Relaxed structures: P41212 SiO2(101) on R-3m KLaS2(0001)

3 cells of SiO2(101) on 8 of KLaS2(0001), with [10-1] along [1-210]; the film is strained by +1.0% and −0.4% in the plane and +0.1% along its normal. The learned potential PET-MAD placed the film on the substrate, for up to three pairs of terminations. DFT then relaxed up to 6 Å on each side of the interface, with the rest of the substrate held and the rest of the film rigid, and the same atoms of each slab alone.

The interface (24 K, 24 La, 120 O, 48 S and 60 Si atoms), relaxed in r2SCAN+rVV10:
276
Lattice="-8.5438 0 0 0 -14.7983 0 0 0 57.6" pbc="T T F"
K -6.442 -11.118 7.257
K -0.034 -7.419 7.257
K -2.17 -3.719 7.257
K -4.306 -0.02 7.257
S -4.309 -12.352 8.993
S -6.445 -8.652 8.993
S -0.037 -4.953 8.993
S -2.173 -1.253 8.993
S -8.521 -12.318 9.067
S -2.113 -8.618 9.067
S -4.249 -4.918 9.067
S -6.385 -1.219 9.067
La -2.119 -13.556 10.519
La -4.255 -9.857 10.519
La -6.391 -6.157 10.519
La -8.527 -2.457 10.519
La -6.429 -13.576 10.615
La -0.021 -9.876 10.615
La -2.157 -6.176 10.615
La -4.293 -2.477 10.615
S -4.246 -14.781 12.112
S -6.382 -11.082 12.112
S -2.164 -11.115 12.106
S -8.518 -7.382 12.112
S -4.3 -7.415 12.106
S -6.436 -3.716 12.106
S -2.11 -3.683 12.112
S -0.028 -0.016 12.106
K -4.272 -12.332 14.162
K 0 -12.332 14.162
K -6.408 -8.632 14.162
K -2.136 -8.632 14.162
K -4.272 -4.933 14.162
K 0 -4.933 14.162
K -6.408 -1.233 14.162
K -2.136 -1.233 14.162
S -6.408 -13.565 16.255
S -2.136 -13.565 16.255
S -4.272 -9.866 16.255
S 0 -9.866 16.255
S -6.408 -6.166 16.255
S -2.136 -6.166 16.255
S -4.272 -2.466 16.255
S 0 -2.466 16.255
La -6.408 -11.099 17.793
La -2.136 -11.099 17.793
La -4.272 -7.399 17.793
La 0 -7.399 17.793
La -6.408 -3.7 17.793
La -2.136 -3.7 17.793
La -4.272 0 17.793
La 0 0 17.793
S -4.272 -12.332 19.33
S 0 -12.332 19.33
S -6.408 -8.632 19.33
S -2.136 -8.632 19.33
S -4.272 -4.933 19.33
S 0 -4.933 19.33
S -6.408 -1.233 19.33
S -2.136 -1.233 19.33
K -6.408 -13.565 21.424
K -2.136 -13.565 21.424
K -4.272 -9.866 21.424
K 0 -9.866 21.424
K -6.408 -6.166 21.424
K -2.136 -6.166 21.424
K -4.272 -2.466 21.424
K 0 -2.466 21.424
S -6.421 -3.706 23.439
S -4.229 -14.793 23.48
S -0.049 -14.772 23.507
S -6.42 -11.095 23.493
S -2.125 -11.06 23.513
S -4.248 -7.403 23.486
S -0.024 -7.377 23.522
S -2.127 -3.653 23.501
La -6.409 -1.224 24.947
La -6.399 -8.618 25.043
La -4.267 -4.915 24.978
La -4.258 -12.327 25.062
La -0.02 -12.309 25.112
La -2.143 -8.615 25.141
La -0.01 -4.886 25.086
La -2.146 -1.22 25.182
S -6.402 -13.576 26.46
S -2.15 -13.535 26.546
S -4.301 -9.879 26.517
S -6.403 -6.139 26.48
S -4.356 -2.487 26.534
S -8.473 -2.414 26.519
S -8.507 -9.818 26.585
S -2.159 -6.113 26.579
K -8.389 -7.318 28.614
K -6.339 -11.026 28.666
K -4.652 -4.889 28.756
K -6.457 -1.046 28.758
O -6.271 -13.316 30.049
O -6.436 -8.528 29.953
O -6.205 -3.296 30.144
Si -6.937 -13.593 31.408
Si -6.97 -8.643 31.397
Si -6.914 -3.746 31.446
O -0.05 -13.318 31.457
O -0.062 -8.295 31.465
O -0.023 -3.545 31.464
Si -3.071 -5.648 31.739
O -6.709 -5.305 31.915
O -6.831 -0.362 31.928
O -6.919 -10.217 31.968
O -2.546 -13.995 32.231
O -2.524 -8.97 32.212
O -2.589 -4.088 32.206
O -1.82 -11.533 32.294
Si -2.95 -10.453 32.335
O -1.698 -1.681 32.276
Si -2.913 -0.724 32.331
Si -1.208 -13.048 32.479
Si -1.2 -7.947 32.519
O -1.76 -6.472 32.455
Si -1.23 -3.305 32.462
O -4.412 -10.892 32.576
O -6.261 -7.78 32.612
O -4.381 -1.115 32.598
O -6.346 -12.71 32.69
O -6.396 -2.862 32.772
Si -6.047 -11.155 32.895
Si -5.866 -6.236 32.924
O -4.275 -5.983 32.856
Si -6.027 -1.329 32.905
O -0.748 -13.231 34.005
O -0.713 -8.366 34.005
O -0.721 -3.358 34.001
O -6.236 -10.803 34.45
O -6.231 -0.876 34.435
O -6.302 -5.902 34.468
Si -1.222 -13.468 35.532
Si -1.217 -8.53 35.518
Si -1.219 -3.607 35.505
O -2.804 -13.132 35.553
O -2.804 -8.231 35.566
O -2.792 -3.231 35.574
Si -5.808 -10.45 35.948
O -0.967 -10.073 35.939
Si -5.808 -5.517 35.948
O -0.967 -5.14 35.939
Si -5.808 -0.584 35.948
O -0.967 -0.207 35.939
O -5.313 -13.851 36.044
O -5.313 -8.918 36.044
O -5.313 -3.986 36.044
O -4.581 -11.387 36.419
O -4.581 -6.454 36.419
O -4.581 -1.521 36.419
Si -4.084 -12.917 36.519
O -0.368 -12.54 36.527
Si -4.084 -7.985 36.519
O -0.368 -7.608 36.527
Si -4.084 -3.052 36.519
O -0.368 -2.675 36.527
Si -0.121 -11.004 36.95
O -7.087 -10.659 36.91
Si -0.121 -6.071 36.95
O -7.087 -5.726 36.91
Si -0.121 -1.138 36.95
O -7.087 -0.793 36.91
O -3.63 -13.253 38.029
O -3.63 -8.32 38.029
O -3.63 -3.387 38.029
O -0.653 -10.786 38.455
O -0.653 -5.853 38.455
O -0.653 -0.92 38.455
Si -4.153 -13.47 39.537
Si -4.153 -8.537 39.537
Si -4.153 -3.604 39.537
O -5.731 -13.132 39.581
O -5.731 -8.199 39.581
O -5.731 -3.266 39.581
Si -0.195 -10.45 39.965
O -3.898 -10.073 39.957
Si -0.195 -5.517 39.965
O -3.898 -5.14 39.957
Si -0.195 -0.584 39.965
O -3.898 -0.207 39.957
O -8.244 -13.851 40.061
O -8.244 -8.918 40.061
O -8.244 -3.986 40.061
O -7.512 -11.387 40.437
O -7.512 -6.454 40.437
O -7.512 -1.521 40.437
Si -7.015 -12.917 40.536
O -3.299 -12.54 40.544
Si -7.015 -7.985 40.536
O -3.299 -7.608 40.544
Si -7.015 -3.052 40.536
O -3.299 -2.675 40.544
O -1.474 -10.659 40.928
O -1.474 -5.726 40.928
O -1.474 -0.793 40.928
Si -3.051 -11.004 40.967
Si -3.051 -6.071 40.967
Si -3.051 -1.138 40.967
O -6.56 -13.253 42.046
O -6.56 -8.32 42.046
O -6.56 -3.387 42.046
O -3.583 -10.786 42.473
O -3.583 -5.853 42.473
O -3.583 -0.92 42.473
Si -7.084 -13.47 43.554
O -0.119 -13.132 43.599
Si -7.084 -8.537 43.554
O -0.119 -8.199 43.599
Si -7.084 -3.604 43.554
O -0.119 -3.266 43.599
Si -3.126 -10.45 43.983
O -6.829 -10.073 43.974
Si -3.126 -5.517 43.983
O -6.829 -5.14 43.974
Si -3.126 -0.584 43.983
O -6.829 -0.207 43.974
O -2.631 -13.851 44.079
O -2.631 -8.918 44.079
O -2.631 -3.986 44.079
O -1.899 -11.387 44.454
O -1.899 -6.454 44.454
O -1.899 -1.521 44.454
Si -1.402 -12.917 44.553
O -6.23 -12.54 44.562
Si -1.402 -7.985 44.553
O -6.23 -7.608 44.562
Si -1.402 -3.052 44.553
O -6.23 -2.675 44.562
Si -5.981 -11.002 44.975
O -4.399 -10.664 44.965
Si -5.981 -6.07 44.975
O -4.399 -5.732 44.965
Si -5.981 -1.137 44.975
O -4.399 -0.799 44.965
O -0.977 -13.26 46.056
O -0.977 -8.327 46.056
O -0.977 -3.394 46.056
O -6.461 -10.799 46.51
O -6.461 -5.867 46.51
O -6.461 -0.934 46.51
Si -1.155 -13.692 47.591
Si -1.155 -8.759 47.591
Si -1.155 -3.827 47.591
O -0.796 -10.3 47.743
O -0.796 -5.367 47.743
O -0.796 -0.435 47.743
O -2.817 -13.501 47.879
O -2.817 -8.568 47.879
O -2.817 -3.635 47.879
Si -6.041 -10.626 48.046
Si -6.041 -5.693 48.046
Si -6.041 -0.76 48.046
Si -4.254 -13.035 48.178
Si -4.254 -8.102 48.178
Si -4.254 -3.17 48.178
O -5.456 -14.029 48.253
O -4.654 -11.525 48.292
O -5.456 -9.096 48.253
O -4.654 -6.592 48.292
O -5.456 -4.163 48.253
O -4.654 -1.659 48.292
O -0.35 -12.732 48.552
O -0.35 -7.8 48.552
O -0.35 -2.867 48.552
Si -0.299 -11.168 49.094
O -7.168 -10.919 49.094
Si -0.299 -6.235 49.094
O -7.168 -5.986 49.094
Si -0.299 -1.302 49.094
O -7.168 -1.053 49.094
O -1.088 -10.833 50.367
O -1.088 -5.901 50.367
O -1.088 -0.968 50.367

The strained slab of P41212 SiO2(101) alone (120 O and 60 Si atoms), relaxed in r2SCAN+rVV10:
180
Lattice="-8.5438 0 0 0 -14.7983 0 0 0 33.6" pbc="T T F"
O -5.947 -13.349 6.952
O -5.947 -8.44 6.95
O -5.948 -3.495 6.955
O -0.049 -13.466 7.967
O -0.053 -8.532 7.968
O -0.049 -3.598 7.963
Si -6.915 -13.734 8.069
Si -6.92 -8.811 8.07
Si -6.916 -3.875 8.07
O -6.986 -10.395 8.568
O -6.987 -5.457 8.574
O -6.974 -0.521 8.562
O -1.885 -11.714 8.687
O -1.887 -6.778 8.69
O -1.879 -1.848 8.684
O -2.575 -14.149 8.756
Si -3.064 -10.701 8.79
O -2.578 -9.216 8.759
Si -3.065 -5.765 8.791
O -2.577 -4.28 8.759
Si -3.059 -0.836 8.788
Si -1.223 -13.194 8.966
Si -1.226 -8.261 8.968
Si -1.222 -3.33 8.965
O -4.488 -11.141 9.167
O -4.487 -6.208 9.171
O -4.484 -1.276 9.166
O -6.554 -12.882 9.491
Si -6.137 -11.346 9.501
O -6.549 -7.951 9.483
Si -6.137 -6.413 9.502
O -6.551 -3.011 9.483
Si -6.133 -1.476 9.5
O -0.827 -13.276 10.526
O -0.828 -8.345 10.526
O -0.826 -3.409 10.525
O -6.265 -10.821 11.021
O -6.268 -5.888 11.022
O -6.266 -0.954 11.021
Si -1.254 -13.476 12.071
O -2.834 -13.134 12.119
Si -1.254 -8.544 12.072
O -2.834 -8.201 12.119
Si -1.253 -3.611 12.07
O -2.834 -3.268 12.119
Si -5.841 -10.458 12.507
O -1 -10.081 12.498
Si -5.841 -5.525 12.507
O -1 -5.148 12.498
Si -5.841 -0.593 12.507
O -1 -0.215 12.498
O -5.346 -13.859 12.602
O -5.346 -8.927 12.602
O -5.346 -3.994 12.602
O -4.614 -11.395 12.978
O -4.614 -6.462 12.978
O -4.614 -1.53 12.978
Si -4.117 -12.926 13.078
O -0.401 -12.549 13.086
Si -4.117 -7.993 13.078
O -0.401 -7.616 13.086
Si -4.117 -3.06 13.078
O -0.401 -2.683 13.086
Si -0.154 -11.012 13.509
O -7.12 -10.668 13.469
Si -0.154 -6.079 13.509
O -7.12 -5.735 13.469
Si -0.154 -1.147 13.509
O -7.12 -0.802 13.469
O -3.663 -13.261 14.588
O -3.663 -8.329 14.588
O -3.663 -3.396 14.588
O -0.685 -10.794 15.014
O -0.685 -5.861 15.014
O -0.685 -0.928 15.014
Si -4.186 -13.478 16.096
O -5.765 -13.14 16.14
Si -4.186 -8.545 16.096
O -5.765 -8.208 16.14
Si -4.186 -3.612 16.096
O -5.765 -3.275 16.14
Si -0.228 -10.458 16.524
O -3.931 -10.081 16.516
Si -0.228 -5.525 16.524
O -3.931 -5.148 16.516
Si -0.228 -0.593 16.524
O -3.931 -0.215 16.516
O -8.277 -13.859 16.62
O -8.277 -8.927 16.62
O -8.277 -3.994 16.62
O -7.545 -11.395 16.996
O -7.545 -6.462 16.996
O -7.545 -1.53 16.996
Si -7.048 -12.926 17.095
O -3.332 -12.549 17.103
Si -7.048 -7.993 17.095
O -3.332 -7.616 17.103
Si -7.048 -3.06 17.095
O -3.332 -2.683 17.103
Si -3.084 -11.012 17.526
O -1.507 -10.668 17.487
Si -3.084 -6.079 17.526
O -1.507 -5.735 17.487
Si -3.084 -1.147 17.526
O -1.507 -0.802 17.487
O -6.593 -13.261 18.605
O -6.593 -8.329 18.605
O -6.593 -3.396 18.605
O -3.616 -10.794 19.032
O -3.616 -5.861 19.032
O -3.616 -0.928 19.032
Si -7.117 -13.478 20.113
Si -7.117 -8.545 20.113
Si -7.117 -3.612 20.113
O -0.152 -13.14 20.157
O -0.152 -8.208 20.157
O -0.152 -3.275 20.157
Si -3.159 -10.458 20.542
O -6.862 -10.081 20.533
Si -3.159 -5.525 20.542
O -6.862 -5.148 20.533
Si -3.159 -0.593 20.542
O -6.862 -0.215 20.533
O -2.664 -13.859 20.637
O -2.664 -8.927 20.637
O -2.664 -3.994 20.637
O -1.932 -11.395 21.013
O -1.932 -6.462 21.013
O -1.932 -1.53 21.013
Si -1.435 -12.926 21.112
O -6.263 -12.549 21.121
Si -1.435 -7.993 21.112
O -6.263 -7.616 21.121
Si -1.435 -3.06 21.112
O -6.263 -2.683 21.121
Si -6.014 -11.011 21.534
O -4.432 -10.673 21.524
Si -6.014 -6.078 21.534
O -4.432 -5.74 21.524
Si -6.014 -1.145 21.534
O -4.432 -0.807 21.524
O -1.01 -13.268 22.615
O -1.01 -8.335 22.615
O -1.01 -3.402 22.615
O -6.494 -10.808 23.069
O -6.494 -5.875 23.069
O -6.494 -0.942 23.069
Si -1.188 -13.701 24.15
Si -1.188 -8.768 24.15
Si -1.188 -3.835 24.15
O -0.83 -10.309 24.302
O -0.83 -5.376 24.302
O -0.83 -0.443 24.302
O -2.85 -13.509 24.437
O -2.85 -8.577 24.437
O -2.85 -3.644 24.437
Si -6.074 -10.634 24.605
Si -6.074 -5.702 24.605
Si -6.074 -0.769 24.605
Si -4.287 -13.044 24.737
Si -4.287 -8.111 24.737
Si -4.287 -3.178 24.737
O -5.489 -14.037 24.812
O -5.489 -9.104 24.812
O -5.489 -4.171 24.812
O -4.687 -11.533 24.851
O -4.687 -6.6 24.851
O -4.687 -1.667 24.851
O -0.383 -12.741 25.111
O -0.383 -7.808 25.111
O -0.383 -2.875 25.111
Si -0.332 -11.176 25.653
O -7.201 -10.927 25.653
Si -0.332 -6.244 25.653
O -7.201 -5.994 25.653
Si -0.332 -1.311 25.653
O -7.201 -1.062 25.653
O -1.121 -10.842 26.926
O -1.121 -5.909 26.926
O -1.121 -0.976 26.926
